Relaxed structures from a DFT study of interstitial F in amorphous In-Ga oxide (In:Ga = 1:5)

They can include metastable forms and reference structures, such as a clean host or a free molecule. Learned potentials proposed many of the starting structures, and made any amorphous part.

A periodic cell (FGa60In12O108, charge -1), relaxed in r2SCAN:
181
Lattice="12.9408 0 0 0 12.9408 0 0 0 12.9408" pbc="T T T"
O 9.598 12.317 0.067
Ga 6.189 5.37 0.199
In 12.205 8.186 0.155
O 6.035 8.605 0.231
Ga 10.058 1.208 0.397
O 8.295 1.736 0.448
O 5.803 2.022 0.439
O 2.904 2.231 0.362
Ga 5.129 10.305 0.423
Ga 7.859 8.337 0.458
O 8.551 9.995 0.671
In 2.759 0.21 0.786
O 7.579 4.288 0.796
O 1.119 8.498 0.947
O 6.511 11.602 0.859
O 0.214 3.286 1.028
Ga 5.645 0.261 1.141
O 0.031 6.126 1.077
O 11.652 0.633 1.249
O 10.485 2.823 1.346
Ga 9.405 4.279 1.284
O 10.618 8.235 1.439
O 11.812 10.869 1.389
Ga 1.968 3.343 1.505
Ga 1.94 6.811 1.528
O 1.392 11.874 1.517
O 2.787 5.021 1.575
Ga 7.09 2.579 1.762
O 8.051 7.099 1.781
In 2.246 9.99 1.849
O 5.595 5.962 1.889
Ga 12.072 2.282 2.221
O 10.412 5.526 2.16
In 9.987 10.134 2.168
O 4.449 10.433 2.217
O 4.215 0.169 2.35
Ga 12.678 12.399 2.272
O 6.895 0.846 2.564
Ga 4.337 4.824 2.638
O 3.091 8.052 2.671
O 0.564 1.174 2.842
Ga 12.232 5.862 2.829
Ga 9.727 7.217 2.826
O 8.351 3.244 3.026
O 5.342 3.269 2.982
Ga 6.771 6.851 3.14
O 2.277 3.112 3.325
O 1.18 6.512 3.399
O 9.648 11.859 3.384
Ga 4.428 9.024 3.536
Ga 7.948 12.666 3.554
O 12.815 4.324 3.744
O 6.155 8.477 3.714
O 9.209 8.913 3.698
O 1.267 9.727 3.748
Ga 4.888 11.908 3.675
O 11.379 7.179 3.882
O 11.209 2.297 3.992
O 6.716 11.382 3.964
O 12.369 11.84 4.055
Ga 1.687 4.779 4.249
O 3.503 5.251 4.215
O 8.527 6.279 4.189
Ga 1.552 1.645 4.334
Ga 9.44 2.336 4.302
Ga 4.748 2.202 4.424
Ga 1.786 8.033 4.37
In 7.329 4.291 4.574
O 6.043 5.857 4.619
O 4.091 10.525 4.643
In 7.574 9.647 4.819
Ga 0.992 11.212 4.845
O 4.798 0.405 4.923
O 8.529 0.864 4.956
Ga 10.744 11.477 4.964
O 1.948 12.838 4.963
Ga 12.076 3.4 5.289
O 3.473 8.171 5.272
Ga 11.782 8.145 5.37
O 3.199 2.219 5.549
O 6.121 2.863 5.524
O 9.069 3.674 5.505
In 4.338 6.326 5.705
O 0.693 2.509 5.755
O 11.574 9.95 5.78
Ga 8.889 6.806 5.903
O 0.556 7.634 5.874
O 9.016 10.862 5.889
F 12.057 5.241 6.025
Ga 3.301 0.343 6.19
O 1.775 4.971 6.185
O 7.602 8.047 6.321
O 1.737 10.47 6.316
Ga 3.716 9.954 6.373
O 10.68 12.765 6.391
Ga 8.736 12.607 6.518
O 10.397 7.713 6.627
O 6.89 12.858 6.676
Ga 6.754 1.765 6.809
O 11.179 2.96 6.877
O 5.774 9.915 6.895
Ga 2.083 3.167 6.987
Ga 0.567 6.138 7.085
O 3.935 11.804 7.12
O 9.089 5.595 7.315
Ga 9.505 3.716 7.353
Ga 5.7 11.711 7.503
In 10.333 9.7 7.577
O 4.473 6.496 7.703
O 8.057 2.655 7.832
O 2.593 1.16 7.879
O 3.705 3.567 7.937
Ga 6.974 8.857 7.853
O 3.136 9.088 7.953
Ga 1.483 9.924 8.012
Ga 10.854 12.82 8.248
O 5.74 1.823 8.338
O 12.03 6.123 8.417
Ga 10.243 6.577 8.43
O 8.35 9.966 8.374
O 8.974 12.812 8.443
Ga 12.047 2.97 8.54
O 0.906 3.42 8.539
O 1.6 6.725 8.591
O 12.891 9.152 8.606
Ga 4.534 4.939 8.749
Ga 3.281 7.457 8.915
O 11.093 11.141 8.913
O 11.876 1.138 9.035
Ga 4.053 1.923 9.033
O 6.357 4.705 9.134
O 10.441 3.721 9.152
O 1.383 11.371 9.225
O 6.239 11.683 9.224
O 6.599 7.813 9.348
Ga 2.159 0.051 9.406
Ga 6.927 2.91 9.38
O 10.368 8.289 9.351
Ga 8.052 11.525 9.43
In 0 7.394 9.796
O 3.95 0.15 9.861
O 9.06 5.962 9.91
Ga 7.213 6.13 9.957
O 3.856 5.928 10.113
In 12.648 10.559 10.248
Ga 1.459 3.134 10.391
O 3.33 2.89 10.496
O 3.564 8.467 10.493
O 1.241 1.17 10.584
O 8.2 2.868 10.741
O 5.77 2.287 10.845
Ga 9.669 9.176 10.843
Ga 12.309 1.131 10.908
O 12.508 3.141 10.887
Ga 10.001 3.196 10.859
Ga 5.294 12.244 10.874
O 8.565 10.63 10.956
In 5.539 8.434 11.114
O 0.721 8.782 11.247
O 7.128 12.836 11.396
Ga 9.931 6.27 11.507
O 11.772 6.649 11.509
O 5.539 10.502 11.49
O 12.335 12.265 11.493
O 10.585 1.586 11.57
O 1.573 4.66 11.552
O 6.569 6.426 11.671
Ga 3.222 5.46 11.78
O 11.197 9.796 11.761
Ga 7.224 1.699 11.892
O 8.995 7.807 11.942
Ga 2.431 8.641 12.003
Ga 4.396 2.638 12.112
O 10.181 4.582 12.249
O 4.645 4.479 12.529
In 12.567 4.661 12.476
O 4.431 12.853 12.541
Ga 7.954 11.506 12.585
O 2.847 6.971 12.747
Ga 11.207 11.498 12.712
O 3.24 10.015 12.905

A periodic cell (FGa60In12O108, charge -1), relaxed in HSE06:
181
Lattice="12.9408 0 0 0 12.9408 0 0 0 12.9408" pbc="T T T"
O 9.612 12.318 0.045
In 12.222 8.169 0.145
Ga 6.198 5.362 0.207
O 6.055 8.616 0.198
Ga 10.074 1.206 0.381
O 8.312 1.727 0.423
O 2.914 2.225 0.403
Ga 7.872 8.342 0.441
Ga 5.129 10.301 0.411
O 5.814 2.017 0.46
O 8.576 9.995 0.654
In 2.792 0.21 0.819
O 7.6 4.283 0.789
O 6.52 11.583 0.837
O 1.116 8.492 0.959
Ga 5.669 0.245 1.142
O 0.22 3.299 1.058
O 0.036 6.121 1.072
Ga 9.433 4.301 1.229
O 11.649 0.642 1.262
O 10.478 2.826 1.334
O 10.643 8.238 1.426
O 11.813 10.887 1.376
Ga 1.973 3.342 1.537
Ga 1.946 6.811 1.534
O 1.413 11.887 1.534
O 2.794 5.019 1.609
Ga 7.147 2.549 1.737
O 8.057 7.112 1.766
In 2.248 9.986 1.837
O 5.621 5.937 1.908
O 10.418 5.531 2.144
In 10.005 10.126 2.147
Ga 12.059 2.285 2.224
O 4.448 10.427 2.204
Ga 12.685 12.403 2.272
O 4.251 0.152 2.356
O 6.939 0.82 2.535
Ga 4.34 4.834 2.672
O 3.098 8.055 2.672
Ga 12.236 5.868 2.824
Ga 9.733 7.219 2.809
O 0.541 1.18 2.868
O 8.328 3.225 3.042
O 5.324 3.281 3.048
Ga 6.8 6.849 3.143
O 2.264 3.115 3.358
O 1.187 6.523 3.396
O 9.654 11.828 3.381
Ga 4.436 9.035 3.52
Ga 7.968 12.651 3.551
O 6.155 8.467 3.717
O 9.21 8.918 3.664
O 1.3 9.739 3.745
Ga 4.899 11.916 3.696
O 12.82 4.351 3.76
O 11.38 7.185 3.867
O 11.188 2.346 3.986
O 6.723 11.383 3.972
O 12.377 11.819 4.049
O 3.504 5.27 4.248
O 8.524 6.29 4.171
Ga 9.425 2.348 4.318
Ga 1.688 4.795 4.262
Ga 1.523 1.651 4.358
Ga 1.793 8.042 4.362
Ga 4.718 2.217 4.47
In 7.269 4.245 4.552
O 6.063 5.86 4.632
O 4.108 10.523 4.641
In 7.593 9.64 4.787
Ga 1.004 11.214 4.841
O 4.769 0.415 4.932
O 8.549 0.846 4.944
Ga 10.748 11.47 4.957
O 1.931 12.848 4.981
Ga 12.072 3.422 5.285
O 3.473 8.181 5.271
Ga 11.768 8.136 5.365
O 9.001 3.67 5.516
O 3.171 2.221 5.581
O 6.095 2.856 5.57
In 4.377 6.372 5.692
O 0.666 2.508 5.774
O 11.545 9.936 5.774
Ga 8.866 6.796 5.891
O 0.545 7.636 5.859
O 9 10.86 5.879
F 12.03 5.252 6.03
Ga 3.281 0.343 6.207
O 1.736 4.961 6.194
O 7.595 8.058 6.306
O 1.737 10.47 6.318
Ga 3.719 9.957 6.373
O 10.676 12.749 6.38
Ga 8.728 12.602 6.505
O 10.374 7.715 6.613
O 6.885 12.874 6.69
Ga 6.743 1.773 6.855
O 11.149 2.974 6.858
O 5.752 9.914 6.922
Ga 2.066 3.177 6.997
Ga 0.558 6.155 7.08
O 3.937 11.804 7.115
O 9.09 5.604 7.31
Ga 9.482 3.727 7.351
Ga 5.698 11.71 7.506
In 10.302 9.703 7.556
O 4.46 6.486 7.69
Ga 6.965 8.855 7.843
O 2.597 1.144 7.9
O 8.049 2.664 7.859
O 3.677 3.564 7.969
O 3.135 9.083 7.95
Ga 1.495 9.93 8.016
Ga 10.855 12.802 8.231
O 5.73 1.85 8.375
O 12.028 6.159 8.409
Ga 10.243 6.597 8.41
O 8.335 9.966 8.359
O 8.98 12.791 8.426
Ga 12.031 2.948 8.504
O 0.883 3.398 8.547
O 1.596 6.728 8.586
O 12.919 9.15 8.626
Ga 4.534 4.939 8.738
Ga 3.277 7.45 8.907
O 11.106 11.124 8.879
O 11.856 1.132 9.023
Ga 4.037 1.923 9.053
O 10.453 3.717 9.148
O 6.354 4.721 9.14
O 1.389 11.365 9.234
O 6.243 11.704 9.222
O 6.6 7.817 9.347
O 10.347 8.305 9.329
Ga 2.164 0.041 9.419
Ga 6.92 2.934 9.403
Ga 8.049 11.519 9.415
In 0.014 7.395 9.795
O 3.949 0.15 9.882
O 9.062 5.974 9.899
Ga 7.217 6.14 9.964
O 3.843 5.913 10.1
In 12.646 10.555 10.234
Ga 1.45 3.122 10.395
O 3.318 2.867 10.527
O 3.573 8.439 10.494
O 1.229 1.162 10.57
O 8.209 2.863 10.74
Ga 10.009 3.194 10.85
Ga 9.675 9.18 10.835
Ga 12.305 1.127 10.892
O 5.775 2.318 10.877
O 12.516 3.131 10.925
O 8.568 10.633 10.941
Ga 5.294 12.242 10.882
In 5.542 8.442 11.1
O 0.725 8.769 11.254
O 7.119 12.837 11.404
O 1.577 4.654 11.549
Ga 9.95 6.277 11.482
O 11.785 6.651 11.5
O 5.512 10.498 11.473
O 12.326 12.258 11.469
O 10.59 1.587 11.559
O 6.57 6.418 11.675
O 11.207 9.794 11.743
Ga 3.224 5.456 11.77
Ga 7.227 1.696 11.884
O 9.008 7.808 11.928
Ga 2.436 8.625 11.997
Ga 4.398 2.646 12.138
O 10.189 4.593 12.232
O 4.642 4.487 12.539
In 12.594 4.651 12.483
Ga 7.969 11.507 12.576
O 4.437 12.842 12.56
O 2.832 6.956 12.746
Ga 11.213 11.489 12.694
O 3.239 9.993 12.904
